Relaxed surfaces of Pt19Ni23 (Cmmm)

Miller indices refer to the conventional cell with roughly a = 3.8 Å, b = 11.3 Å, c = 25.5 Å. A slab's termination, or an adsorbate's site, needn't be the most stable one. Unless it was free, the lattice is the bulk crystal's, which may come from another functional.

A (001) slab (23 Ni and 19 Pt atoms, net moment 26.6 μB), relaxed in r2SCAN with the first 30 atoms held:
42
Lattice="3.7741 0 0 1.887 5.6534 0 0 0 37.4978" pbc="T T F"
Ni 0 0 10.637
Pt 1.887 1.831 10.656
Pt 3.774 3.822 10.656
Ni 1.887 0 12.425
Ni 3.774 1.819 12.418
Ni 1.887 3.834 12.418
Ni 0 0 14.18
Pt 1.887 1.836 14.178
Pt 3.774 3.818 14.178
Ni 1.887 0 15.932
Ni 3.774 1.823 15.932
Ni 1.887 3.831 15.932
Ni 0 0 17.69
Pt 1.887 1.835 17.69
Pt 3.774 3.818 17.69
Ni 1.887 0 19.449
Ni 3.774 1.823 19.449
Ni 1.887 3.831 19.449
Ni 0 0 21.201
Pt 1.887 1.836 21.203
Pt 3.774 3.818 21.203
Ni 1.887 0 22.955
Ni 3.774 1.819 22.963
Ni 1.887 3.834 22.963
Ni 0 0 24.744
Pt 1.887 1.831 24.725
Pt 3.774 3.822 24.725
Ni 1.887 0 26.478
Ni 3.774 1.864 26.485
Ni 1.887 3.789 26.485
Pt 0 0 7.13
Pt 1.887 1.885 7.124
Pt 3.774 3.768 7.124
Ni 1.887 0 8.89
Ni 3.774 1.867 8.885
Ni 1.887 3.786 8.885
Pt 0 0 28.271
Pt 1.887 1.888 28.27
Pt 3.774 3.766 28.27
Pt 1.887 0 30.34
Pt 3.774 1.884 30.352
Pt 1.887 3.769 30.352

A (001) slab with H2O added as an adsorbate (2 H, 46 Ni, 1 O and 38 Pt atoms, net moment 53.3 μB), relaxed in r2SCAN with the first 72 atoms held:
87
Lattice="1.887 5.6534 0 -7.5482 0 0 0 0 37.4978" pbc="T T F"
Pt -3.774 0 5.88
Pt 0 0 5.88
Pt -5.661 1.885 5.874
Pt -1.887 1.885 5.874
Pt -3.774 3.768 5.874
Pt 0 3.768 5.874
Ni -5.661 0 7.64
Ni -1.887 0 7.64
Ni -3.774 1.867 7.635
Ni 0 1.867 7.635
Ni -5.661 3.786 7.635
Ni -1.887 3.786 7.635
Ni -3.774 0 9.387
Ni 0 0 9.387
Pt -5.661 1.831 9.406
Pt -1.887 1.831 9.406
Pt -3.774 3.822 9.406
Pt 0 3.822 9.406
Ni -5.661 0 11.175
Ni -1.887 0 11.175
Ni -3.774 1.819 11.168
Ni 0 1.819 11.168
Ni -5.661 3.834 11.168
Ni -1.887 3.834 11.168
Ni -3.774 0 12.93
Ni 0 0 12.93
Pt -5.661 1.836 12.928
Pt -1.887 1.836 12.928
Pt -3.774 3.818 12.928
Pt 0 3.818 12.928
Ni -5.661 0 14.682
Ni -1.887 0 14.682
Ni -3.774 1.823 14.682
Ni 0 1.823 14.682
Ni -5.661 3.831 14.682
Ni -1.887 3.831 14.682
Ni -3.774 0 16.44
Ni 0 0 16.44
Pt -5.661 1.835 16.44
Pt -1.887 1.835 16.44
Pt -3.774 3.818 16.44
Pt 0 3.818 16.44
Ni -5.661 0 18.199
Ni -1.887 0 18.199
Ni -3.774 1.823 18.199
Ni 0 1.823 18.199
Ni -5.661 3.831 18.199
Ni -1.887 3.831 18.199
Ni -3.774 0 19.951
Ni 0 0 19.951
Pt -5.661 1.836 19.953
Pt -1.887 1.836 19.953
Pt -3.774 3.818 19.953
Pt 0 3.818 19.953
Ni -5.661 0 21.705
Ni -1.887 0 21.705
Ni -3.774 1.819 21.713
Ni 0 1.819 21.713
Ni -5.661 3.834 21.713
Ni -1.887 3.834 21.713
Ni -3.774 0 23.494
Ni 0 0 23.494
Pt -5.661 1.831 23.475
Pt -1.887 1.831 23.475
Pt -3.774 3.822 23.475
Pt 0 3.822 23.475
Ni -5.661 0 25.228
Ni -1.887 0 25.228
Ni -3.774 1.864 25.235
Ni 0 1.864 25.235
Ni -5.661 3.789 25.235
Ni -1.887 3.789 25.235
Pt -7.542 0 27.018
Pt -1.889 1.885 26.995
Pt -3.779 3.774 27.017
Pt 0.005 3.772 27.02
Pt -3.78 0.001 27.051
Pt -5.659 1.869 27.068
Pt -1.876 0.002 29.101
Pt -3.735 1.916 29.11
Pt -0.045 1.92 29.101
Pt -5.672 3.757 29.098
Pt -1.884 3.788 29.097
Pt -5.677 0.06 29.165
H -4.476 4.686 31.51
H -2.946 4.797 31.493
O -3.755 5.332 31.465

A (001) slab with H2O added as an adsorbate (2 H, 46 Ni, 1 O and 38 Pt atoms, net moment 53.5 μB), relaxed in r2SCAN with the first 72 atoms held:
87
Lattice="1.887 5.6534 0 -7.5482 0 0 0 0 37.4978" pbc="T T F"
Pt -5.661 0 5.907
Pt -1.887 0 5.907
Pt -3.774 1.884 5.896
Pt 0 1.884 5.896
Pt -5.661 3.769 5.896
Pt -1.887 3.769 5.896
Pt -3.774 0 7.977
Pt 0 0 7.977
Pt -5.661 1.888 7.978
Pt -1.887 1.888 7.978
Pt -3.774 3.766 7.978
Pt 0 3.766 7.978
Ni -5.661 0 9.77
Ni -1.887 0 9.77
Ni -3.774 1.864 9.763
Ni 0 1.864 9.763
Ni -5.661 3.789 9.763
Ni -1.887 3.789 9.763
Ni -3.774 0 11.504
Ni 0 0 11.504
Pt -5.661 1.831 11.523
Pt -1.887 1.831 11.523
Pt -3.774 3.822 11.523
Pt 0 3.822 11.523
Ni -5.661 0 13.292
Ni -1.887 0 13.292
Ni -3.774 1.819 13.285
Ni 0 1.819 13.285
Ni -5.661 3.834 13.285
Ni -1.887 3.834 13.285
Ni -3.774 0 15.047
Ni 0 0 15.047
Pt -5.661 1.836 15.045
Pt -1.887 1.836 15.045
Pt -3.774 3.818 15.045
Pt 0 3.818 15.045
Ni -5.661 0 16.799
Ni -1.887 0 16.799
Ni -3.774 1.823 16.799
Ni 0 1.823 16.799
Ni -5.661 3.831 16.799
Ni -1.887 3.831 16.799
Ni -3.774 0 18.557
Ni 0 0 18.557
Pt -5.661 1.835 18.557
Pt -1.887 1.835 18.557
Pt -3.774 3.818 18.557
Pt 0 3.818 18.557
Ni -5.661 0 20.315
Ni -1.887 0 20.315
Ni -3.774 1.823 20.316
Ni 0 1.823 20.316
Ni -5.661 3.831 20.316
Ni -1.887 3.831 20.316
Ni -3.774 0 22.068
Ni 0 0 22.068
Pt -5.661 1.836 22.07
Pt -1.887 1.836 22.07
Pt -3.774 3.818 22.07
Pt 0 3.818 22.07
Ni -5.661 0 23.822
Ni -1.887 0 23.822
Ni -3.774 1.819 23.83
Ni 0 1.819 23.83
Ni -5.661 3.834 23.83
Ni -1.887 3.834 23.83
Ni -3.774 0 25.611
Ni 0 0 25.611
Pt -5.661 1.831 25.592
Pt -1.887 1.831 25.592
Pt -3.774 3.822 25.592
Pt 0 3.822 25.592
Ni -5.686 0 27.371
Ni -1.856 0.001 27.374
Ni -3.774 1.849 27.356
Ni 0.001 1.831 27.376
Ni -5.663 3.804 27.373
Ni -1.889 3.799 27.356
Pt -3.787 0.019 29.134
Pt -5.663 1.922 29.131
Pt -1.907 1.905 29.117
Pt -3.77 3.781 29.11
Pt -0.024 3.776 29.132
Pt -0.014 0.029 29.185
H -4.618 4.876 31.646
H 1.456 4.485 31.683
O -5.507 5.254 31.675

A (001) slab with H2O added as an adsorbate (2 H, 46 Ni, 1 O and 38 Pt atoms, net moment 53.5 μB), relaxed in r2SCAN with the first 72 atoms held:
87
Lattice="1.887 5.6534 0 -7.5482 0 0 0 0 37.4978" pbc="T T F"
Pt -3.774 0 5.88
Pt 0 0 5.88
Pt -5.661 1.885 5.874
Pt -1.887 1.885 5.874
Pt -3.774 3.768 5.874
Pt 0 3.768 5.874
Ni -5.661 0 7.64
Ni -1.887 0 7.64
Ni -3.774 1.867 7.635
Ni 0 1.867 7.635
Ni -5.661 3.786 7.635
Ni -1.887 3.786 7.635
Ni -3.774 0 9.387
Ni 0 0 9.387
Pt -5.661 1.831 9.406
Pt -1.887 1.831 9.406
Pt -3.774 3.822 9.406
Pt 0 3.822 9.406
Ni -5.661 0 11.175
Ni -1.887 0 11.175
Ni -3.774 1.819 11.168
Ni 0 1.819 11.168
Ni -5.661 3.834 11.168
Ni -1.887 3.834 11.168
Ni -3.774 0 12.93
Ni 0 0 12.93
Pt -5.661 1.836 12.928
Pt -1.887 1.836 12.928
Pt -3.774 3.818 12.928
Pt 0 3.818 12.928
Ni -5.661 0 14.682
Ni -1.887 0 14.682
Ni -3.774 1.823 14.682
Ni 0 1.823 14.682
Ni -5.661 3.831 14.682
Ni -1.887 3.831 14.682
Ni -3.774 0 16.44
Ni 0 0 16.44
Pt -5.661 1.835 16.44
Pt -1.887 1.835 16.44
Pt -3.774 3.818 16.44
Pt 0 3.818 16.44
Ni -5.661 0 18.199
Ni -1.887 0 18.199
Ni -3.774 1.823 18.199
Ni 0 1.823 18.199
Ni -5.661 3.831 18.199
Ni -1.887 3.831 18.199
Ni -3.774 0 19.951
Ni 0 0 19.951
Pt -5.661 1.836 19.953
Pt -1.887 1.836 19.953
Pt -3.774 3.818 19.953
Pt 0 3.818 19.953
Ni -5.661 0 21.705
Ni -1.887 0 21.705
Ni -3.774 1.819 21.713
Ni 0 1.819 21.713
Ni -5.661 3.834 21.713
Ni -1.887 3.834 21.713
Ni -3.774 0 23.494
Ni 0 0 23.494
Pt -5.661 1.831 23.475
Pt -1.887 1.831 23.475
Pt -3.774 3.822 23.475
Pt 0 3.822 23.475
Ni -5.661 0 25.228
Ni -1.887 0 25.228
Ni -3.774 1.864 25.235
Ni 0 1.864 25.235
Ni -5.661 3.789 25.235
Ni -1.887 3.789 25.235
Pt -3.769 0.006 27.02
Pt -0.004 0.005 27.018
Pt -1.879 1.886 27.02
Pt -3.775 3.763 26.996
Pt -5.667 1.889 27.051
Pt 0.002 3.75 27.065
Pt -5.657 0.014 29.084
Pt -3.762 1.882 29.113
Pt -5.624 3.797 29.109
Pt -1.928 3.803 29.101
Pt -0.007 5.639 29.092
Pt -0.017 1.935 29.17
H -0.564 0.814 31.517
H -6.611 1.122 31.512
O 0.067 1.55 31.491

A (001) slab with NH3 added as an adsorbate (3 H, 1 N, 46 Ni and 38 Pt atoms, net moment 53.2 μB), relaxed in r2SCAN with the first 72 atoms held:
88
Lattice="1.887 5.6534 0 -7.5482 0 0 0 0 37.4978" pbc="T T F"
Pt -3.774 0 5.88
Pt 0 0 5.88
Pt -5.661 1.885 5.874
Pt -1.887 1.885 5.874
Pt -3.774 3.768 5.874
Pt 0 3.768 5.874
Ni -5.661 0 7.64
Ni -1.887 0 7.64
Ni -3.774 1.867 7.635
Ni 0 1.867 7.635
Ni -5.661 3.786 7.635
Ni -1.887 3.786 7.635
Ni -3.774 0 9.387
Ni 0 0 9.387
Pt -5.661 1.831 9.406
Pt -1.887 1.831 9.406
Pt -3.774 3.822 9.406
Pt 0 3.822 9.406
Ni -5.661 0 11.175
Ni -1.887 0 11.175
Ni -3.774 1.819 11.168
Ni 0 1.819 11.168
Ni -5.661 3.834 11.168
Ni -1.887 3.834 11.168
Ni -3.774 0 12.93
Ni 0 0 12.93
Pt -5.661 1.836 12.928
Pt -1.887 1.836 12.928
Pt -3.774 3.818 12.928
Pt 0 3.818 12.928
Ni -5.661 0 14.682
Ni -1.887 0 14.682
Ni -3.774 1.823 14.682
Ni 0 1.823 14.682
Ni -5.661 3.831 14.682
Ni -1.887 3.831 14.682
Ni -3.774 0 16.44
Ni 0 0 16.44
Pt -5.661 1.835 16.44
Pt -1.887 1.835 16.44
Pt -3.774 3.818 16.44
Pt 0 3.818 16.44
Ni -5.661 0 18.199
Ni -1.887 0 18.199
Ni -3.774 1.823 18.199
Ni 0 1.823 18.199
Ni -5.661 3.831 18.199
Ni -1.887 3.831 18.199
Ni -3.774 0 19.951
Ni 0 0 19.951
Pt -5.661 1.836 19.953
Pt -1.887 1.836 19.953
Pt -3.774 3.818 19.953
Pt 0 3.818 19.953
Ni -5.661 0 21.705
Ni -1.887 0 21.705
Ni -3.774 1.819 21.713
Ni 0 1.819 21.713
Ni -5.661 3.834 21.713
Ni -1.887 3.834 21.713
Ni -3.774 0 23.494
Ni 0 0 23.494
Pt -5.661 1.831 23.475
Pt -1.887 1.831 23.475
Pt -3.774 3.822 23.475
Pt 0 3.822 23.475
Ni -5.661 0 25.228
Ni -1.887 0 25.228
Ni -3.774 1.864 25.235
Ni 0 1.864 25.235
Ni -5.661 3.789 25.235
Ni -1.887 3.789 25.235
Pt -1.891 1.88 26.995
Pt -3.779 3.775 27.02
Pt 0.005 3.775 27.027
Pt -5.652 5.653 27.02
Pt -5.657 1.868 27.068
Pt -1.9 5.652 27.058
Pt -1.883 0.007 29.113
Pt -3.739 1.921 29.113
Pt -0.031 1.895 29.095
Pt -5.683 3.753 29.096
Pt -1.865 3.765 29.092
Pt -5.654 0.027 29.219
N -3.79 5.523 31.313
H -3.935 4.55 31.561
H -4.785 0.192 31.67
H -6.433 0.439 31.677
